Relaxed structures from a DFT study of interstitial H in amorphous In-Ga-Zn oxide (In:Ga:Zn = 1:4:1)

They can include metastable forms and reference structures, such as a clean host or a free molecule. Learned potentials proposed many of the starting structures, and made any amorphous part.

A periodic cell (Ga48HIn12O102Zn12, charge +1), relaxed in r2SCAN:
175
Lattice="13.0809 0 0 0 13.0809 0 0 0 13.0809" pbc="T T T"
O 5.495 1.288 0.044
Zn 3.633 0.703 0.129
O 4.406 8.327 0.147
Ga 1.301 10.966 0.211
O 9.122 1.903 0.462
O 2.173 12.588 0.506
O 12.808 1.796 0.732
O 9.327 8.571 0.693
O 1.439 7.118 0.784
O 3.363 3.698 1.03
Ga 4.917 4.689 1.094
O 4.672 11.259 1.151
O 7.953 12.816 1.21
O 9.278 5.096 1.346
O 6.467 3.834 1.431
Zn 6.585 11.418 1.391
O 12.447 5.764 1.511
O 11.91 8.495 1.478
Ga 11.398 12.189 1.505
In 6.835 1.716 1.553
O 0.038 11.633 1.647
O 1.911 9.901 1.671
Ga 4.981 7.904 1.807
O 6.788 8.23 1.839
Ga 9.87 2.013 2.182
Ga 10.913 5.065 2.219
O 4.56 6.145 2.222
Ga 10.288 9.107 2.195
O 3.192 1.228 2.334
Ga 0.337 7.302 2.253
Ga 1.752 12.984 2.254
Ga 3.507 10.511 2.361
O 10.394 10.898 2.401
O 10.602 0.409 2.533
Ga 12.842 2.328 2.459
O 11.198 3.236 2.507
Ga 2.805 2.997 2.625
Zn 7.809 4.5 2.618
Zn 8.959 12.15 2.821
O 8.323 2.512 3
O 1.073 3.464 3.041
Zn 0.346 10.163 2.974
O 6.032 0.834 3.25
O 4.315 9.037 3.159
O 0.437 0.75 3.26
O 7.234 10.797 3.254
Ga 7.434 8.946 3.374
O 3.008 11.992 3.387
O 1.745 6.334 3.565
O 9.226 8.574 3.593
Ga 4.339 0.273 3.7
Ga 3.498 5.757 3.72
O 0.146 8.368 3.752
O 10.751 5.748 3.924
O 3.708 3.912 3.964
O 7.774 5.696 4.07
Zn 9.251 6.885 4.48
Zn 7.398 1.667 4.577
Zn 0.77 4.573 4.587
O 0.083 11.221 4.637
O 8.466 12.746 4.632
Ga 0.051 13.056 4.901
O 6.367 3.305 5.029
O 6.628 8.588 5.013
Ga 7.059 11.533 4.98
O 4.407 6.521 5.124
Ga 1.122 7.517 5.111
O 3.88 1.298 5.184
In 4.501 8.65 5.237
O 5.382 12.183 5.233
O 12.247 3.525 5.274
O 11.519 0.658 5.516
Ga 4.628 2.959 5.533
Ga 7.429 4.709 5.545
Ga 10.919 4.736 5.459
O 2.498 8.617 5.74
Ga 9.766 0.339 5.788
O 1.003 5.87 5.976
O 8.694 1.771 6.128
O 1.085 0.836 6.178
O 9.207 4.402 6.22
Ga 0.21 10.281 6.203
O 8.977 7.43 6.386
O 7.822 10.586 6.438
Ga 4.748 0.232 6.574
Ga 7.643 8.721 6.574
O 0.187 8.491 6.694
O 3.779 4.107 6.758
Ga 4.622 5.748 6.778
O 11.507 5.918 6.765
In 12.575 2.165 6.88
O 6.464 5.47 6.923
O 4.722 9.756 7.028
O 1.497 11.209 7.132
O 5.319 1.851 7.22
O 11.805 10.571 7.293
Ga 9.226 2.956 7.447
O 9.774 12.585 7.452
Ga 0.159 5.562 7.63
Ga 3.255 10.736 7.563
Ga 10.185 6.78 7.659
Zn 2.07 8.2 7.651
O 3.576 12.526 7.7
O 0.604 3.759 7.815
Ga 1.597 13.023 7.813
Ga 8.218 11.697 7.909
O 4.089 6.911 8.064
Ga 11.427 12.076 8.143
O 6.826 12.823 8.124
O 12.631 0.408 8.236
O 10.858 2.571 8.203
O 6.962 8.185 8.207
In 2.579 3.364 8.29
Zn 12.171 8.978 8.349
Ga 6.63 1.53 8.456
O 7.83 2.942 8.605
In 7.406 6.19 8.622
O 1.564 6.6 8.631
O 10.432 8.249 8.749
O 2.131 1.467 8.831
O 9.384 5.634 8.897
In 5.005 8.738 8.945
O 2.831 9.568 8.98
O 12.312 6.068 9.247
O 8.645 10.63 9.326
Ga 3.192 6.313 9.726
In 11.358 1.254 9.834
O 0.315 8.975 9.836
O 1.677 12.181 9.822
O 3.23 4.453 9.917
Ga 9.451 9.08 10.035
O 11.128 12.179 9.961
O 6.434 5.32 10.146
O 6.066 1.887 10.225
Ga 0.482 7.146 10.211
O 5.368 10.217 10.346
Zn 7.095 3.54 10.38
Ga 1.517 10.365 10.356
Ga 1.701 0.835 10.535
In 10.849 5.409 10.498
O 4.57 7.383 10.556
H 4.262 12.277 10.571
O 0.025 1.6 10.918
In 7.27 10.715 10.9
O 9.727 1.297 11.124
O 8.021 8.693 11.113
O 2.022 6.743 11.201
O 10.745 9.58 11.279
Ga 6.006 0.618 11.511
Ga 5.686 6.307 11.507
Ga 11.488 11.257 11.479
O 4.581 12.463 11.468
O 7.576 12.698 11.543
O 2.757 1.741 11.745
O 11.302 3.682 11.712
O 8.418 4.086 11.718
O 12.46 6.742 11.77
In 3.028 3.797 11.938
O 9.814 6.527 11.859
O 0.151 10.93 11.85
O 2.491 9.979 11.961
Ga 9.692 2.848 12.067
Ga 12.903 2.773 12.319
In 4.589 10.273 12.328
O 0.979 4.213 12.352
O 4.66 5.082 12.394
Ga 9.017 0.129 12.645
Zn 2.621 7.985 12.591
In 11.059 8.039 12.664
Ga 8.548 5.599 12.795
O 7.031 6.68 12.761
O 6.78 10.174 12.917
O 10.612 12.207 12.861
Ga 0.468 5.844 12.985
Ga 7.628 8.499 13.067

A periodic cell (Ga48HIn12O102Zn12, charge +1), relaxed in HSE06:
175
Lattice="13.0809 0 0 0 13.0809 0 0 0 13.0809" pbc="T T T"
Zn 3.637 0.646 0.037
O 5.497 1.268 0.044
O 4.372 8.329 0.163
Ga 1.266 11.011 0.236
O 9.155 1.887 0.437
O 2.151 12.623 0.572
O 12.777 1.841 0.687
O 9.304 8.548 0.679
O 1.399 7.129 0.8
O 3.345 3.702 1.047
Ga 4.903 4.681 1.108
O 4.671 11.252 1.122
O 7.935 12.826 1.19
O 9.281 5.086 1.353
Zn 6.585 11.407 1.37
O 6.437 3.812 1.463
O 12.444 5.727 1.522
O 11.848 8.427 1.488
Ga 11.342 12.131 1.477
In 6.816 1.706 1.561
O 13.016 11.507 1.576
O 1.928 9.946 1.681
Ga 4.965 7.896 1.81
O 6.768 8.223 1.835
Ga 9.883 1.989 2.158
Ga 10.91 5.031 2.234
O 4.548 6.14 2.232
Ga 0.278 7.291 2.25
Ga 10.244 9.081 2.188
Ga 1.893 13.041 2.328
O 3.271 1.257 2.418
Ga 12.859 2.308 2.419
Ga 3.531 10.515 2.356
O 10.317 10.868 2.371
O 10.594 0.378 2.501
O 11.207 3.205 2.518
Zn 7.811 4.482 2.619
Ga 2.826 3.011 2.659
Zn 8.931 12.157 2.807
O 8.333 2.495 2.967
Zn 0.356 10.164 2.969
O 1.081 3.413 3.067
O 0.447 0.701 3.205
O 4.323 9.041 3.162
O 6.08 0.827 3.272
O 7.205 10.791 3.255
Ga 7.402 8.942 3.371
O 3.093 11.995 3.412
O 1.745 6.301 3.588
O 9.188 8.553 3.583
Ga 3.503 5.757 3.744
O 0.154 8.357 3.741
Ga 4.409 0.275 3.772
O 10.74 5.727 3.932
O 3.716 3.921 4
O 7.772 5.673 4.08
Zn 9.239 6.875 4.478
Zn 7.426 1.688 4.572
Zn 0.763 4.572 4.589
O 0.109 11.225 4.629
O 8.492 12.713 4.634
Ga 0.053 13.058 4.874
O 6.609 8.598 5.016
Ga 7.079 11.525 4.982
O 6.378 3.304 5.064
O 4.408 6.529 5.144
Ga 1.125 7.51 5.103
O 3.92 1.297 5.236
In 4.49 8.652 5.239
O 12.242 3.54 5.302
O 5.423 12.209 5.264
O 11.531 0.653 5.497
Ga 10.915 4.746 5.481
Ga 4.646 2.959 5.582
Ga 7.43 4.714 5.567
O 2.498 8.604 5.729
Ga 9.785 0.32 5.772
O 0.976 5.881 5.986
O 8.726 1.76 6.104
O 1.08 0.844 6.15
O 9.206 4.393 6.234
Ga 0.239 10.292 6.194
O 8.961 7.436 6.388
O 7.82 10.577 6.444
Ga 4.8 0.236 6.626
Ga 7.624 8.718 6.574
O 0.201 8.509 6.687
O 3.792 4.112 6.794
Ga 4.623 5.758 6.796
O 11.489 5.933 6.782
In 12.588 2.169 6.872
O 6.464 5.478 6.94
O 4.704 9.743 7.033
O 1.53 11.229 7.103
O 5.343 1.864 7.257
O 11.841 10.595 7.279
Ga 9.238 2.932 7.431
O 9.783 12.567 7.434
Ga 0.147 5.577 7.639
Zn 2.071 8.2 7.647
Ga 3.265 10.748 7.583
Ga 10.173 6.811 7.662
O 3.597 12.532 7.713
O 0.596 3.775 7.821
Ga 1.622 13.04 7.777
Ga 8.225 11.695 7.904
O 4.072 6.913 8.078
Ga 11.444 12.091 8.123
O 6.838 12.832 8.096
O 12.643 0.419 8.219
O 10.867 2.548 8.183
O 6.937 8.181 8.203
In 2.559 3.401 8.305
Zn 12.183 8.996 8.332
Ga 6.653 1.528 8.477
O 7.87 2.915 8.614
In 7.398 6.206 8.631
O 1.554 6.61 8.644
O 10.43 8.291 8.728
O 2.136 1.49 8.793
O 9.374 5.689 8.914
In 4.989 8.732 8.951
O 2.826 9.578 8.983
O 12.304 6.097 9.254
O 8.631 10.645 9.335
Ga 3.174 6.326 9.747
In 11.358 1.253 9.814
O 0.315 9 9.835
O 1.697 12.201 9.805
O 3.199 4.467 9.941
O 11.146 12.185 9.939
Ga 9.467 9.11 10.031
O 6.444 5.31 10.139
O 6.098 1.877 10.238
Ga 0.475 7.175 10.217
Zn 7.119 3.539 10.374
O 5.363 10.2 10.358
Ga 1.511 10.393 10.367
Ga 1.686 0.86 10.487
In 10.849 5.428 10.488
O 4.584 7.362 10.554
H 4.22 12.319 10.584
O 0.021 1.633 10.878
In 7.259 10.696 10.901
O 9.731 1.297 11.097
O 8.046 8.703 11.108
O 2.011 6.787 11.207
O 10.763 9.582 11.282
Ga 6.024 0.608 11.514
Ga 5.682 6.272 11.503
Ga 11.498 11.265 11.46
O 4.58 12.47 11.467
O 7.576 12.676 11.534
O 2.747 1.745 11.712
O 11.292 3.693 11.665
O 8.411 4.07 11.744
O 12.454 6.758 11.778
O 0.17 10.99 11.82
O 9.821 6.505 11.869
Ga 9.7 2.841 12.046
In 3.019 3.79 11.953
O 2.478 10.011 11.976
Ga 12.896 2.803 12.277
O 0.979 4.234 12.341
In 4.576 10.246 12.324
O 4.662 5.054 12.402
Ga 9.014 0.129 12.625
Zn 2.574 8.021 12.623
O 7.035 6.669 12.741
In 11.033 8.034 12.659
Ga 8.553 5.588 12.802
O 10.583 12.188 12.828
O 6.765 10.15 12.905
Ga 0.451 5.852 12.989
Ga 7.616 8.485 13.054

A periodic cell (Ga48HIn12O102Zn12, charge +1), relaxed in r2SCAN:
175
Lattice="13.0809 0 0 0 13.0809 0 0 0 13.0809" pbc="T T T"
O 5.492 1.439 0.009
O 4.397 8.422 0.142
Ga 1.249 10.99 0.233
O 9.168 1.9 0.438
O 2.13 12.61 0.553
O 12.783 1.823 0.671
O 9.31 8.548 0.672
O 1.44 7.145 0.786
O 3.353 3.747 1.075
Ga 4.923 4.717 1.117
O 4.657 11.292 1.219
O 7.917 12.852 1.202
O 9.299 5.104 1.337
Zn 6.564 11.431 1.384
O 6.464 3.865 1.472
O 12.481 5.73 1.499
O 11.88 8.463 1.478
Ga 11.328 12.148 1.46
In 6.779 1.734 1.562
O 13.003 11.517 1.584
O 1.907 9.927 1.69
Ga 4.96 7.942 1.786
O 6.774 8.233 1.836
Ga 9.874 1.996 2.164
Ga 10.935 5.051 2.201
O 4.549 6.18 2.228
Ga 0.321 7.28 2.245
Ga 10.255 9.087 2.176
Ga 1.891 13.04 2.299
Ga 12.855 2.326 2.395
Ga 3.498 10.516 2.395
O 10.304 10.882 2.361
O 10.607 0.389 2.53
O 3.259 1.249 2.463
O 11.206 3.219 2.508
Zn 7.842 4.505 2.614
Ga 2.838 3.01 2.657
Zn 8.914 12.162 2.797
Zn 0.306 10.122 2.926
O 8.328 2.51 2.978
O 1.083 3.411 3.069
O 0.439 0.712 3.188
O 4.303 9.035 3.177
O 6.039 0.874 3.313
O 7.212 10.8 3.26
Ga 7.415 8.946 3.37
O 3.026 11.992 3.463
O 1.742 6.304 3.572
O 9.207 8.564 3.585
Ga 3.51 5.759 3.73
O 0.137 8.341 3.748
Ga 4.376 0.264 3.808
O 10.755 5.739 3.907
O 3.708 3.917 4.016
O 7.771 5.687 4.075
Zn 9.248 6.878 4.465
Zn 7.419 1.694 4.572
Zn 0.776 4.589 4.562
O 0.051 11.176 4.612
O 8.487 12.734 4.631
Ga 13.048 12.992 4.769
O 6.625 8.582 5.013
Ga 7.073 11.53 4.979
O 6.354 3.289 5.083
O 4.404 6.52 5.142
Ga 1.121 7.507 5.109
In 4.499 8.642 5.242
O 3.795 1.269 5.297
O 12.245 3.527 5.272
O 5.406 12.214 5.262
Ga 10.91 4.743 5.448
O 11.56 0.65 5.527
H 2.075 1.03 5.63
Ga 4.618 2.934 5.607
Ga 7.411 4.714 5.552
O 2.489 8.612 5.744
Ga 9.778 0.34 5.769
O 1.192 0.789 6.025
O 1.001 5.864 5.98
O 8.751 1.801 6.082
O 9.2 4.418 6.223
Ga 0.223 10.256 6.193
O 8.986 7.428 6.367
O 7.82 10.576 6.435
Ga 7.643 8.704 6.57
Ga 4.881 0.173 6.716
O 0.182 8.476 6.701
O 3.758 4.116 6.792
Ga 4.611 5.752 6.796
O 11.504 5.912 6.759
In 12.554 2.206 6.874
O 6.453 5.472 6.936
O 4.734 9.74 7.031
O 1.518 11.21 7.084
O 5.279 1.881 7.27
O 11.817 10.581 7.272
Ga 9.223 2.969 7.437
O 9.77 12.599 7.438
Ga 0.155 5.567 7.629
Ga 10.183 6.788 7.65
Ga 3.268 10.707 7.574
Zn 2.082 8.172 7.657
O 3.581 12.495 7.712
O 0.607 3.752 7.811
Ga 8.195 11.709 7.885
Ga 1.611 12.934 7.921
O 6.788 12.88 7.93
O 12.706 0.412 8.097
O 4.069 6.918 8.075
Ga 11.444 12.101 8.091
O 10.859 2.549 8.185
O 6.977 8.164 8.207
In 2.582 3.379 8.341
Zn 12.154 8.986 8.345
Ga 6.623 1.567 8.479
O 7.844 2.951 8.608
In 7.41 6.168 8.637
O 1.563 6.578 8.647
O 10.402 8.277 8.723
O 2.136 1.458 8.792
O 9.393 5.632 8.885
In 5.02 8.719 8.959
O 2.808 9.558 8.982
O 12.297 6.098 9.229
O 8.624 10.684 9.324
In 11.373 1.276 9.824
Ga 3.184 6.31 9.762
O 0.295 8.985 9.832
O 1.591 12.187 9.783
O 11.197 12.225 9.909
O 3.229 4.451 9.964
Ga 9.422 9.11 10.012
O 6.09 1.858 10.237
O 6.438 5.288 10.154
Ga 0.473 7.162 10.208
O 5.384 10.185 10.329
Zn 7.094 3.508 10.434
Ga 1.502 10.368 10.365
Ga 1.738 0.834 10.521
In 10.847 5.424 10.49
O 4.573 7.356 10.563
O 0.054 1.629 10.857
In 7.245 10.733 10.919
O 9.726 1.322 11.079
O 8.013 8.712 11.103
O 2.007 6.781 11.217
O 10.737 9.607 11.245
Ga 11.479 11.283 11.444
Ga 5.94 0.559 11.521
Ga 5.694 6.288 11.508
O 7.584 12.72 11.501
O 4.579 12.438 11.632
O 2.749 1.721 11.749
O 11.323 3.688 11.659
O 8.441 4.098 11.722
O 9.809 6.544 11.838
O 12.454 6.748 11.765
O 0.141 10.976 11.822
In 3.07 3.75 11.988
O 2.449 10.007 11.973
Ga 9.718 2.856 12.051
Ga 12.931 2.8 12.266
O 1.013 4.228 12.329
In 4.548 10.415 12.291
O 4.67 5.076 12.412
Ga 8.985 0.154 12.616
Zn 2.625 8.04 12.6
In 11.047 8.061 12.638
Ga 8.557 5.618 12.793
O 7.033 6.686 12.754
O 10.569 12.216 12.812
O 6.781 10.193 12.931
Zn 3.713 0.48 13.041
Ga 0.508 5.866 12.953
Ga 7.604 8.516 13.06

A periodic cell (Ga48HIn12O102Zn12, charge +1), relaxed in HSE06:
175
Lattice="13.0809 0 0 0 13.0809 0 0 0 13.0809" pbc="T T T"
O 5.5 1.407 0.015
O 4.371 8.429 0.154
Ga 1.242 11.02 0.237
O 9.202 1.884 0.42
O 12.772 1.862 0.647
O 2.123 12.634 0.577
O 9.294 8.539 0.659
O 1.404 7.155 0.796
O 3.336 3.748 1.082
Ga 4.907 4.711 1.128
O 4.662 11.281 1.199
O 7.913 12.858 1.194
O 9.293 5.1 1.347
Zn 6.569 11.423 1.366
Ga 11.301 12.117 1.445
O 6.431 3.845 1.503
O 12.465 5.715 1.508
O 11.833 8.421 1.477
O 12.954 11.454 1.542
In 6.76 1.723 1.573
O 1.917 9.968 1.695
Ga 4.947 7.939 1.787
O 6.758 8.23 1.831
Ga 9.881 1.978 2.148
Ga 10.925 5.029 2.217
O 4.538 6.179 2.232
Ga 0.263 7.289 2.231
Ga 10.223 9.074 2.168
O 10.268 10.864 2.34
Ga 1.954 13.068 2.323
Ga 12.865 2.321 2.374
Ga 3.517 10.523 2.389
O 10.605 0.37 2.512
O 3.289 1.275 2.509
O 11.208 3.2 2.513
Zn 7.834 4.49 2.615
Ga 2.841 3.026 2.678
Zn 8.902 12.162 2.791
Zn 0.328 10.135 2.932
O 8.33 2.492 2.95
O 1.081 3.388 3.087
O 0.449 0.692 3.155
O 4.307 9.039 3.179
O 6.058 0.865 3.324
O 7.199 10.795 3.262
Ga 7.393 8.945 3.366
O 3.073 12.002 3.461
O 1.748 6.287 3.595
O 9.179 8.548 3.571
Ga 3.515 5.762 3.747
O 0.143 8.339 3.734
Ga 4.403 0.274 3.84
O 10.744 5.721 3.92
O 3.711 3.925 4.036
O 7.772 5.663 4.089
Zn 9.237 6.872 4.465
Zn 7.436 1.705 4.566
Zn 0.768 4.593 4.567
O 0.078 11.19 4.61
O 8.506 12.708 4.633
Ga 13.065 13.005 4.755
O 6.61 8.591 5.014
Ga 7.083 11.526 4.979
O 6.362 3.284 5.108
Ga 1.124 7.503 5.095
O 4.407 6.524 5.158
In 4.489 8.64 5.24
O 3.811 1.272 5.32
O 12.237 3.537 5.3
O 5.431 12.231 5.281
O 11.577 0.643 5.52
Ga 10.904 4.749 5.473
H 2.086 1.04 5.634
Ga 4.632 2.929 5.637
Ga 7.412 4.711 5.572
O 2.489 8.601 5.732
Ga 9.798 0.324 5.754
O 1.201 0.799 6.011
O 0.97 5.879 5.987
O 8.78 1.788 6.06
O 9.199 4.403 6.24
Ga 0.246 10.272 6.188
O 8.974 7.438 6.368
O 7.815 10.571 6.439
Ga 7.624 8.703 6.569
Ga 4.897 0.173 6.737
O 0.192 8.498 6.691
O 3.773 4.11 6.82
Ga 4.612 5.752 6.809
O 11.485 5.923 6.78
In 12.559 2.21 6.877
O 6.453 5.468 6.951
O 4.715 9.722 7.034
O 1.544 11.225 7.068
O 5.306 1.873 7.282
O 11.848 10.604 7.266
Ga 9.23 2.938 7.427
O 9.781 12.582 7.419
Ga 0.144 5.579 7.638
Zn 2.079 8.174 7.648
Ga 3.278 10.716 7.588
Ga 10.169 6.814 7.653
O 3.596 12.497 7.724
O 0.602 3.763 7.811
Ga 8.207 11.706 7.881
Ga 1.624 12.941 7.915
O 6.805 12.874 7.944
O 12.72 0.421 8.084
O 4.055 6.913 8.083
Ga 11.459 12.117 8.077
O 10.864 2.524 8.175
O 6.952 8.153 8.198
In 2.563 3.403 8.349
Zn 12.166 9.001 8.328
Ga 6.635 1.552 8.497
O 7.869 2.918 8.612
In 7.399 6.177 8.643
O 1.552 6.589 8.654
O 10.408 8.307 8.71
O 2.142 1.475 8.773
O 9.381 5.682 8.903
In 5.005 8.708 8.961
O 2.803 9.566 8.981
O 12.296 6.108 9.243
O 8.617 10.691 9.329
In 11.372 1.276 9.819
Ga 3.167 6.317 9.772
O 0.296 9.003 9.829
O 1.6 12.206 9.773
O 11.214 12.234 9.894
O 3.199 4.459 9.977
Ga 9.442 9.136 10.009
O 6.45 5.277 10.15
Ga 0.468 7.184 10.213
O 6.113 1.843 10.25
O 5.387 10.153 10.338
Zn 7.113 3.5 10.426
Ga 1.5 10.387 10.369
Ga 1.729 0.857 10.495
In 10.845 5.439 10.483
O 4.583 7.33 10.556
O 0.05 1.655 10.833
In 7.238 10.717 10.914
O 9.732 1.321 11.063
O 8.041 8.722 11.099
O 1.998 6.809 11.219
O 10.753 9.612 11.249
Ga 11.491 11.292 11.433
Ga 5.957 0.543 11.527
Ga 5.691 6.257 11.504
O 7.591 12.696 11.504
O 11.312 3.696 11.626
O 4.598 12.421 11.62
O 2.744 1.733 11.727
O 8.432 4.082 11.747
O 12.449 6.768 11.771
O 0.156 11.017 11.803
O 9.819 6.522 11.853
Ga 9.722 2.85 12.037
In 3.055 3.754 11.996
O 2.443 10.029 11.978
Ga 12.922 2.824 12.24
O 1.006 4.247 12.326
In 4.544 10.404 12.287
O 4.67 5.054 12.418
Ga 8.988 0.15 12.609
Zn 2.594 8.061 12.621
In 11.025 8.059 12.632
O 7.037 6.68 12.734
Ga 8.559 5.608 12.799
O 10.561 12.208 12.794
O 6.772 10.176 12.917
Zn 3.705 0.467 12.992
Ga 0.487 5.875 12.96
Ga 7.596 8.507 13.046

A periodic cell (Ga48HIn12O102Zn12, charge +1), relaxed in r2SCAN:
175
Lattice="13.0809 0 0 0 13.0809 0 0 0 13.0809" pbc="T T T"
O 5.496 1.324 0.039
O 4.365 8.399 0.142
Ga 1.245 10.943 0.21
Zn 3.867 0.335 0.372
O 9.148 1.901 0.421
O 2.142 12.562 0.42
O 9.335 8.527 0.621
O 1.422 7.023 0.745
O 3.322 3.843 1.012
O 0.471 1.613 1.121
Ga 4.927 4.753 1.1
O 4.616 11.409 1.05
O 7.936 12.831 1.21
O 9.291 5.089 1.306
O 11.897 8.442 1.394
Zn 6.571 11.429 1.351
In 6.828 1.739 1.548
O 6.432 3.847 1.474
O 12.456 5.725 1.54
Ga 11.336 12.135 1.494
O 1.869 9.903 1.672
O 0.016 11.707 1.671
Ga 4.965 7.983 1.793
O 6.778 8.272 1.822
Ga 1.528 0.128 2.065
Ga 9.871 1.98 2.128
Ga 10.287 9.061 2.128
Ga 10.914 5.02 2.189
O 4.557 6.225 2.204
Ga 0.331 7.332 2.204
O 3.169 1.271 2.274
O 11.271 3.169 2.326
Ga 3.454 10.614 2.316
O 10.358 10.851 2.39
O 10.61 0.391 2.526
Ga 2.815 3.049 2.58
Zn 7.831 4.506 2.584
Ga 12.885 2.347 2.706
Zn 8.936 12.134 2.817
O 8.348 2.514 2.978
O 1.12 3.531 3.139
O 4.319 9.162 3.117
Zn 0.403 10.247 3.052
O 5.982 0.843 3.226
O 7.213 10.831 3.235
O 2.943 12.065 3.315
Ga 7.431 8.978 3.359
O 0.454 0.78 3.474
O 9.216 8.552 3.533
O 1.748 6.405 3.563
Ga 4.257 0.312 3.662
Ga 3.492 5.803 3.689
O 0.114 8.402 3.711
O 3.758 3.959 3.907
O 10.701 5.677 3.891
O 7.732 5.711 4.025
Zn 9.228 6.869 4.43
Zn 7.392 1.655 4.55
O 8.464 12.757 4.626
Zn 0.801 4.616 4.651
O 0.073 11.21 4.735
O 6.361 3.283 5.013
O 6.603 8.637 4.987
Ga 7.026 11.569 4.973
O 4.373 6.591 5.098
Ga 1.099 7.57 5.08
Ga 0.11 13.031 5.054
O 3.828 1.33 5.158
O 12.241 3.495 5.232
In 4.463 8.723 5.202
O 5.349 12.208 5.232
Ga 10.899 4.702 5.442
Ga 4.607 2.981 5.491
Ga 7.402 4.711 5.493
O 11.541 0.627 5.62
O 2.458 8.673 5.734
Ga 9.764 0.344 5.804
O 1.003 5.931 5.987
O 8.681 1.775 6.107
O 9.171 4.403 6.17
O 8.961 7.458 6.326
Ga 0.176 10.302 6.319
O 1.09 0.853 6.352
O 7.811 10.622 6.425
Ga 7.633 8.757 6.539
Ga 4.676 0.256 6.553
O 3.742 4.134 6.709
Ga 4.595 5.775 6.728
O 11.5 5.885 6.734
O 0.148 8.503 6.74
In 12.538 2.187 6.922
O 6.434 5.486 6.859
O 4.69 9.786 7.016
O 5.249 1.875 7.21
O 1.467 11.25 7.219
Ga 9.166 2.981 7.423
O 11.842 10.642 7.482
O 9.768 12.603 7.47
Ga 0.175 5.567 7.63
Ga 10.179 6.805 7.584
Zn 2.041 8.198 7.642
Ga 3.233 10.767 7.586
O 3.572 12.544 7.742
O 0.653 3.753 7.815
Ga 8.207 11.727 7.909
O 4.113 6.927 8.043
Ga 1.536 13.05 8
O 6.82 12.855 8.114
O 10.805 2.619 8.163
O 6.955 8.224 8.175
In 2.635 3.305 8.283
Ga 11.412 12.19 8.252
O 12.616 0.541 8.414
Ga 6.577 1.55 8.435
Zn 12.157 8.975 8.448
In 7.385 6.216 8.541
O 7.77 2.97 8.587
O 1.594 6.584 8.641
O 10.388 8.259 8.699
O 9.35 5.643 8.786
In 4.998 8.773 8.921
O 2.35 1.422 9.007
O 2.815 9.548 8.972
O 12.305 6.114 9.196
O 8.623 10.649 9.323
Ga 3.238 6.311 9.682
O 3.321 4.446 9.87
O 0.332 8.901 9.906
O 1.698 12.154 9.884
In 11.235 1.465 9.952
Ga 9.413 9.078 9.998
O 11.069 12.287 10.044
O 6.416 5.386 10.085
O 5.948 1.931 10.183
Ga 0.513 7.058 10.245
In 10.812 5.314 10.341
O 5.319 10.283 10.325
Zn 6.976 3.579 10.35
Ga 1.52 10.311 10.351
Ga 2.822 0.445 10.53
O 4.567 7.433 10.545
In 7.233 10.714 10.878
H 0.185 0.343 11.102
O 9.443 1.216 11.056
O 11.06 3.425 11.123
O 7.987 8.699 11.088
O 2.076 6.609 11.207
O 10.743 9.543 11.225
O 12.838 1.18 11.353
O 4.279 12.737 11.361
Ga 5.872 0.636 11.455
Ga 5.72 6.368 11.471
Ga 11.417 11.252 11.482
O 7.391 12.662 11.588
O 2.533 1.847 11.832
O 8.2 4.044 11.804
O 9.821 6.435 11.766
O 12.482 6.601 11.771
Ga 9.527 2.82 11.936
In 3.061 3.955 11.907
O 0.092 10.948 11.855
O 2.434 9.93 11.967
In 4.515 10.312 12.252
O 0.958 4.038 12.374
O 4.73 5.129 12.382
Ga 0.81 2.169 12.521
Ga 8.921 0.123 12.602
Zn 2.614 7.912 12.587
In 11.062 7.954 12.576
O 7.04 6.707 12.748
Ga 8.536 5.593 12.757
O 6.724 10.168 12.905
O 10.522 12.176 12.867
Ga 0.432 5.678 13.026
Ga 7.615 8.516 13.055
